Computed properties of Ra2CaSeO6 (Fm-3m)

The starting structure is a guess, made by putting other elements into another crystal's structure, with its cell estimated from like compounds, by learned potentials and a fit to DFT's volumes.

VASP relaxed the cell in r2SCAN, with PBE PAW potentials (O, Ca_sv, Se, Ra_sv), a 520 eV cutoff, Gaussian smearing of 0.02 eV. That geometry also served for the hybrid HSE06 (VASP). A copy was also relaxed with PBEsol (VASP).

Computing times, on virtual CPUs of a shared Intel Xeon server
Method | k-points | One run
r2SCAN (VASP) | 6×6×6 | 3.8 min on 1 CPU
PBEsol (VASP) | 6×6×6 | 2.3 min on 1 CPU
MS0 (VASP) | 6×6×6 | 5 min on 1 CPU
HSE06 (VASP) | 3×3×3 | 4.6 min on 8 CPUs
One run is the wall time to compute the 10-atom cell from scratch, at fixed geometry with those k-points, plus any analysis of its bands, orbitals and charges, which differs between methods. Semilocal runs correct the energies, forces and stresses of HSE06 (VASP) for a coarse k-mesh, and a single run's time leaves them out.

Spin-orbit coupling is left out of the properties listed below, though the crystal holds Ra. The HSE06 k-mesh is coarse, which can put its gap about 0.05 eV off.

The crystal is cubic (Fm-3m). Its primitive cell in extended XYZ format, in Å:
10
Lattice="0 4.1695 4.1695 4.1695 0 4.1695 4.1695 4.1695 0" pbc="T T T"
O 2.337 4.169 4.169
O 6.002 4.169 4.169
O 4.169 2.337 4.169
O 4.169 6.002 4.169
O 4.169 4.169 2.337
O 4.169 4.169 6.002
Ca 0 0 0
Se 4.169 4.169 4.169
Ra 2.085 2.085 2.085
Ra 6.254 6.254 6.254

Ca has 6 O at 2.34 Å; Se has 6 O at 1.83 Å.

Property | r2SCAN | HSE06 | PBEsol
Band gap (eV) | 2.67 | 3.85 | 2.05
Formation energy (eV/atom) | −2.332 | n/a | −2.225
Volume per atom (Å³) | 14.50 | n/a | 14.23
Mean static permittivity | n/a | n/a | 16.1
Bulk modulus (GPa) | n/a | n/a | 117
Harmonic-mean electron mass (m_e) | 0.468 | 0.435 | 0.438

In r2SCAN the gap is direct; the valence edge is mainly O p; the conduction edge is mainly O p and Se s.

At 0 K, PBEsol finds no imaginary vibration at the zone centre.